Relaxed surfaces of Fe2WO6 (Pbcn)

Miller indices refer to the conventional cell with roughly a = 4.6 Å, b = 16.8 Å, c = 5.0 Å. A slab's termination, or an adsorbate's site, needn't be the most stable one. Unless it was free, the lattice is the bulk crystal's, which may come from another functional.

A (010) slab with H added as an adsorbate (16 Fe, 1 H, 48 O and 8 W atoms, net moment 1 μB), relaxed in r2SCAN+U with the first 24 atoms held:
73
Lattice="4.576 4.9772 0 -4.576 4.9772 0 0 0 30.0994" pbc="T T F"
O 1.101 2.774 6.116
O -1.114 4.697 6.117
O 3.465 4.694 6.116
O 1.104 7.748 6.117
Fe -2.295 6.227 6.596
Fe 2.285 6.22 6.596
W -0.008 3.736 7.239
W -0.003 8.71 7.238
O -1.079 2.196 7.585
O -3.506 5.271 7.585
O 1.069 5.271 7.585
O -1.077 7.173 7.585
O 1.011 2.893 8.793
O -1.02 4.572 8.794
O 3.556 4.574 8.793
O 1.011 7.872 8.794
Fe -0.004 1.245 9.237
Fe -0.004 6.223 9.239
Fe -2.293 3.733 9.995
Fe 2.283 3.734 9.99
O -1.274 2.082 10.415
O -3.311 5.385 10.415
O 1.265 5.384 10.414
O -1.274 7.06 10.414
O 1.246 2.829 11.685
O -1.255 4.639 11.684
O 3.321 4.639 11.682
O 1.246 7.805 11.683
W -2.293 6.223 11.901
W 2.284 6.221 11.899
Fe -0.005 3.734 12.861
Fe -0.004 8.711 12.856
O -1.094 2.02 13.114
O -3.492 5.448 13.113
O 1.085 5.447 13.114
O -1.093 6.995 13.114
O 1.091 2.96 14.491
O -1.096 4.505 14.491
O 3.488 4.511 14.483
O 1.08 7.932 14.484
Fe -0.007 1.258 14.744
Fe -0.005 6.211 14.742
W -2.314 3.74 15.698
W 2.3 3.734 15.699
O -1.256 2.158 15.921
O -3.339 5.316 15.915
O 1.253 5.312 15.917
O -1.243 7.127 15.919
O 1.283 2.888 17.187
O -1.287 4.586 17.185
O 3.314 4.566 17.189
O 1.269 7.879 17.191
Fe -2.275 6.234 17.639
Fe 2.297 6.225 17.605
Fe 0.003 3.751 18.299
Fe -0.031 8.661 18.382
O -0.983 2.087 18.795
O 1.014 5.381 18.772
O -1.041 7.052 18.842
O -3.551 5.407 18.853
O 3.461 4.649 20.026
O 1.067 7.766 19.996
O -1.012 4.623 20.063
O 1.009 2.878 20.188
W -0.087 1.122 20.349
W 0.077 6.184 20.401
H 0.341 3.479 20.571
Fe -2.315 3.74 21.019
Fe 2.467 3.634 21.35
O -1.137 2.176 21.461
O -3.496 5.225 21.505
O 1.169 5.276 21.503
O -0.994 7.031 21.599

A (010) slab with H added as an adsorbate (16 Fe, 1 H, 48 O and 8 W atoms, net moment 1 μB), relaxed in r2SCAN+U with the first 24 atoms held:
73
Lattice="4.576 4.9772 0 -4.576 4.9772 0 0 0 30.0994" pbc="T T F"
O 1.101 2.774 6.116
O -1.114 4.697 6.117
O 3.465 4.694 6.116
O 1.104 7.748 6.117
Fe -2.295 6.227 6.596
Fe 2.285 6.22 6.596
W -0.008 3.736 7.239
W -0.003 8.71 7.238
O -1.079 2.196 7.585
O -3.506 5.271 7.585
O 1.069 5.271 7.585
O -1.077 7.173 7.585
O 1.011 2.893 8.793
O -1.02 4.572 8.794
O 3.556 4.574 8.793
O 1.011 7.872 8.794
Fe -0.004 1.245 9.237
Fe -0.004 6.223 9.239
Fe -2.293 3.733 9.995
Fe 2.283 3.734 9.99
O -1.274 2.082 10.415
O -3.311 5.385 10.415
O 1.265 5.384 10.414
O -1.274 7.06 10.414
O 1.245 2.826 11.686
O -1.254 4.638 11.683
O 3.32 4.637 11.683
O 1.245 7.805 11.687
W -2.292 6.222 11.897
W 2.282 6.223 11.902
Fe -0.003 3.735 12.862
Fe -0.01 8.715 12.862
O -1.091 2.017 13.115
O -3.49 5.446 13.113
O 1.084 5.447 13.112
O -1.094 6.995 13.114
O 1.092 2.96 14.492
O -1.092 4.502 14.487
O 3.493 4.504 14.495
O 1.089 7.931 14.487
Fe 0.004 1.235 14.737
Fe -0.025 6.226 14.741
W -2.288 3.709 15.699
W 2.267 3.755 15.714
O -1.245 2.143 15.917
O -3.318 5.312 15.914
O 1.25 5.326 15.908
O -1.246 7.132 15.924
O 1.275 2.906 17.186
O -1.251 4.562 17.176
O 3.303 4.585 17.206
O 1.276 7.88 17.197
Fe -2.275 6.194 17.534
Fe 2.324 6.25 17.652
Fe 0.024 3.778 18.387
Fe -0.017 8.699 18.377
O -0.971 2.12 18.825
O -3.554 5.385 18.791
O 1.012 5.443 18.804
O -1.122 7.104 18.84
H 2.105 2.535 19.491
O 1.246 2.772 19.987
O -1.005 4.682 20.017
O 1.07 7.784 20.009
O 3.506 4.707 20.099
W 0.003 1.162 20.358
W 0.045 6.229 20.431
Fe -2.238 3.729 20.983
Fe 2.308 3.763 21.405
O -0.98 2.266 21.466
O -3.39 5.251 21.478
O -1.051 7.135 21.55
O 1.116 5.361 21.588

A (010) slab with H added as an adsorbate (16 Fe, 1 H, 48 O and 8 W atoms, net moment 1 μB), relaxed in r2SCAN+U with the first 24 atoms held:
73
Lattice="4.576 4.9772 0 -4.576 4.9772 0 0 0 30.0994" pbc="T T F"
O 1.101 2.774 6.116
O -1.114 4.697 6.117
O 3.465 4.694 6.116
O 1.104 7.748 6.117
Fe -2.295 6.227 6.596
Fe 2.285 6.22 6.596
W -0.008 3.736 7.239
W -0.003 8.71 7.238
O -1.079 2.196 7.585
O -3.506 5.271 7.585
O 1.069 5.271 7.585
O -1.077 7.173 7.585
O 1.011 2.893 8.793
O -1.02 4.572 8.794
O 3.556 4.574 8.793
O 1.011 7.872 8.794
Fe -0.004 1.245 9.237
Fe -0.004 6.223 9.239
Fe -2.293 3.733 9.995
Fe 2.283 3.734 9.99
O -1.274 2.082 10.415
O -3.311 5.385 10.415
O 1.265 5.384 10.414
O -1.274 7.06 10.414
O 1.246 2.827 11.687
O -1.254 4.639 11.684
O 3.32 4.638 11.683
O 1.245 7.805 11.685
W -2.294 6.221 11.897
W 2.284 6.223 11.902
Fe -0.004 3.733 12.865
Fe -0.01 8.713 12.861
O -1.09 2.017 13.113
O -3.491 5.446 13.113
O 1.085 5.447 13.113
O -1.094 6.996 13.114
O 1.094 2.956 14.5
O -1.09 4.505 14.485
O 3.486 4.503 14.494
O 1.086 7.935 14.482
Fe 0.008 1.235 14.741
Fe -0.023 6.231 14.73
W -2.29 3.716 15.698
W 2.264 3.767 15.719
O -1.243 2.147 15.91
O -3.318 5.314 15.917
O 1.247 5.327 15.907
O -1.243 7.128 15.926
O 1.284 2.915 17.21
O -1.258 4.571 17.174
O 3.328 4.574 17.195
O 1.284 7.867 17.184
Fe -2.216 6.248 17.525
Fe 2.331 6.234 17.648
Fe -0.019 3.765 18.396
Fe -0.012 8.641 18.373
O -0.982 2.099 18.802
O -3.502 5.382 18.801
O 1.039 5.391 18.799
O -1.043 7.056 18.813
O -0.978 4.7 20.036
O 3.527 4.655 19.999
O 1.061 7.749 19.995
O 1.007 2.816 20.158
W 0.16 1.157 20.254
W 0.064 6.237 20.381
Fe 2.359 3.712 21.042
Fe -2.206 3.76 21.105
O -3.488 5.293 21.526
O 1.242 5.319 21.526
O -1.084 7.179 21.511
O -1.194 1.99 21.553
H 2.647 6.345 21.752

A (010) slab with H added as an adsorbate (16 Fe, 1 H, 48 O and 8 W atoms, net moment 1 μB), relaxed in r2SCAN+U with the first 24 atoms held:
73
Lattice="4.576 4.9772 0 -4.576 4.9772 0 0 0 30.0994" pbc="T T F"
O 1.101 2.774 6.116
O -1.114 4.697 6.117
O 3.465 4.694 6.116
O 1.104 7.748 6.117
Fe -2.295 6.227 6.596
Fe 2.285 6.22 6.596
W -0.008 3.736 7.239
W -0.003 8.71 7.238
O -1.079 2.196 7.585
O -3.506 5.271 7.585
O 1.069 5.271 7.585
O -1.077 7.173 7.585
O 1.011 2.893 8.793
O -1.02 4.572 8.794
O 3.556 4.574 8.793
O 1.011 7.872 8.794
Fe -0.004 1.245 9.237
Fe -0.004 6.223 9.239
Fe -2.293 3.733 9.995
Fe 2.283 3.734 9.99
O -1.274 2.082 10.415
O -3.311 5.385 10.415
O 1.265 5.384 10.414
O -1.274 7.06 10.414
O 1.246 2.827 11.686
O -1.254 4.639 11.685
O 3.32 4.639 11.683
O 1.245 7.805 11.685
W -2.294 6.221 11.897
W 2.283 6.224 11.902
Fe -0.002 3.732 12.864
Fe -0.011 8.714 12.861
O -1.091 2.017 13.114
O -3.492 5.447 13.112
O 1.085 5.446 13.113
O -1.095 6.997 13.114
O 1.095 2.957 14.5
O -1.089 4.504 14.485
O 3.485 4.503 14.497
O 1.087 7.934 14.479
Fe 0.008 1.236 14.743
Fe -0.024 6.232 14.729
W -2.289 3.713 15.696
W 2.262 3.767 15.721
O -1.244 2.145 15.911
O -3.318 5.311 15.914
O 1.245 5.327 15.911
O -1.244 7.128 15.925
O 1.277 2.913 17.207
O -1.261 4.567 17.175
O 3.322 4.569 17.203
O 1.28 7.86 17.178
Fe -2.216 6.247 17.519
Fe 2.318 6.228 17.654
Fe -0.021 3.768 18.398
Fe -0.017 8.615 18.371
O -0.986 2.099 18.804
O -3.513 5.378 18.782
O 1.034 5.384 18.81
O -1.063 7.054 18.816
O 3.522 4.669 20.028
O 1.031 7.738 19.974
O 1.002 2.822 20.15
O -0.982 4.708 20.053
W 0.165 1.153 20.231
W 0.034 6.216 20.41
Fe -2.265 3.709 21.084
Fe 2.335 3.724 21.054
O -3.436 5.307 21.49
O 1.231 5.317 21.548
O -1.096 7.187 21.519
O -1.167 2.032 21.562
H 2.72 6.381 21.855

A (010) slab with H added as an adsorbate (16 Fe, 1 H, 48 O and 8 W atoms, net moment 1 μB), relaxed in r2SCAN+U with the first 24 atoms held:
73
Lattice="4.576 4.9772 0 -4.576 4.9772 0 0 0 30.0994" pbc="T T F"
O 1.101 2.774 6.116
O -1.114 4.697 6.117
O 3.465 4.694 6.116
O 1.104 7.748 6.117
Fe -2.295 6.227 6.596
Fe 2.285 6.22 6.596
W -0.008 3.736 7.239
W -0.003 8.71 7.238
O -1.079 2.196 7.585
O -3.506 5.271 7.585
O 1.069 5.271 7.585
O -1.077 7.173 7.585
O 1.011 2.893 8.793
O -1.02 4.572 8.794
O 3.556 4.574 8.793
O 1.011 7.872 8.794
Fe -0.004 1.245 9.237
Fe -0.004 6.223 9.239
Fe -2.293 3.733 9.995
Fe 2.283 3.734 9.99
O -1.274 2.082 10.415
O -3.311 5.385 10.415
O 1.265 5.384 10.414
O -1.274 7.06 10.414
O 1.241 2.825 11.685
O -1.252 4.642 11.682
O 3.325 4.641 11.682
O 1.243 7.802 11.682
W -2.296 6.224 11.896
W 2.285 6.221 11.902
Fe -0.012 3.733 12.864
Fe -0.003 8.712 12.861
O -1.091 2.014 13.115
O -3.49 5.448 13.115
O 1.084 5.446 13.112
O -1.093 6.997 13.112
O 1.092 2.957 14.494
O -1.089 4.502 14.489
O 3.487 4.503 14.492
O 1.089 7.936 14.484
Fe 0.01 1.231 14.746
Fe -0.022 6.231 14.722
W -2.286 3.71 15.711
W 2.26 3.767 15.708
O -1.243 2.142 15.914
O -3.313 5.313 15.919
O 1.241 5.322 15.906
O -1.236 7.135 15.918
O 1.286 2.905 17.197
O -1.246 4.553 17.185
O 3.316 4.581 17.193
O 1.27 7.873 17.189
Fe -2.192 6.244 17.508
Fe 2.302 6.228 17.654
Fe 0.023 3.744 18.408
Fe -0.057 8.642 18.373
O -0.992 2.093 18.804
O -3.489 5.377 18.78
O 1.021 5.388 18.799
O -1.053 7.058 18.803
O -1.027 4.671 20.047
O 1.054 7.787 19.973
O 3.511 4.735 20.059
W 0.163 1.138 20.211
O 0.929 2.808 20.203
W 0.021 6.22 20.402
Fe -2.284 3.726 20.989
Fe 2.321 3.715 21.175
O -3.39 5.234 21.479
O 1.18 5.422 21.544
O -1.063 7.113 21.524
O -1.25 2.135 21.593
H 2.636 6.457 21.829

A (010) slab (16 Fe, 48 O and 8 W atoms), relaxed in r2SCAN+U with the first 24 atoms held:
72
Lattice="4.576 4.9772 0 -4.576 4.9772 0 0 0 30.0994" pbc="T T F"
O 1.101 2.774 6.116
O -1.114 4.697 6.117
O 3.465 4.694 6.116
O 1.104 7.748 6.117
Fe -2.295 6.227 6.596
Fe 2.285 6.22 6.596
W -0.008 3.736 7.239
W -0.003 8.71 7.238
O -1.079 2.196 7.585
O -3.506 5.271 7.585
O 1.069 5.271 7.585
O -1.077 7.173 7.585
O 1.011 2.893 8.793
O -1.02 4.572 8.794
O 3.556 4.574 8.793
O 1.011 7.872 8.794
Fe -0.004 1.245 9.237
Fe -0.004 6.223 9.239
Fe -2.293 3.733 9.995
Fe 2.283 3.734 9.99
O -1.274 2.082 10.415
O -3.311 5.385 10.415
O 1.265 5.384 10.414
O -1.274 7.06 10.414
O 1.243 2.825 11.682
O -1.252 4.641 11.681
O 3.324 4.641 11.682
O 1.243 7.802 11.681
W -2.293 6.223 11.899
W 2.285 6.221 11.899
Fe -0.005 3.735 12.86
Fe -0.004 8.71 12.86
O -1.093 2.017 13.115
O -3.492 5.449 13.115
O 1.084 5.449 13.114
O -1.093 6.994 13.115
O 1.086 2.961 14.485
O -1.091 4.506 14.485
O 3.485 4.506 14.485
O 1.085 7.938 14.485
Fe -0.003 1.244 14.739
Fe -0.003 6.222 14.74
W -2.291 3.733 15.7
W 2.284 3.734 15.7
O -1.249 2.153 15.917
O -3.331 5.314 15.918
O 1.245 5.314 15.917
O -1.25 7.13 15.918
O 1.268 2.897 17.185
O -1.272 4.571 17.185
O 3.305 4.571 17.184
O 1.269 7.873 17.185
Fe -2.288 6.223 17.605
Fe 2.289 6.223 17.607
Fe -0.002 3.735 18.361
Fe -0.002 8.711 18.36
O -1.015 2.085 18.804
O -3.562 5.383 18.803
O 1.015 5.383 18.804
O -1.016 7.062 18.805
O 1.075 2.782 20.012
O -1.074 4.684 20.013
O 3.502 4.685 20.011
O 1.073 7.76 20.013
W 0.002 1.244 20.358
W 0 6.222 20.359
Fe -2.286 3.731 21.002
Fe 2.288 3.734 21.001
O -1.105 2.206 21.481
O -3.468 5.258 21.48
O 1.107 5.26 21.481
O -1.108 7.184 21.481
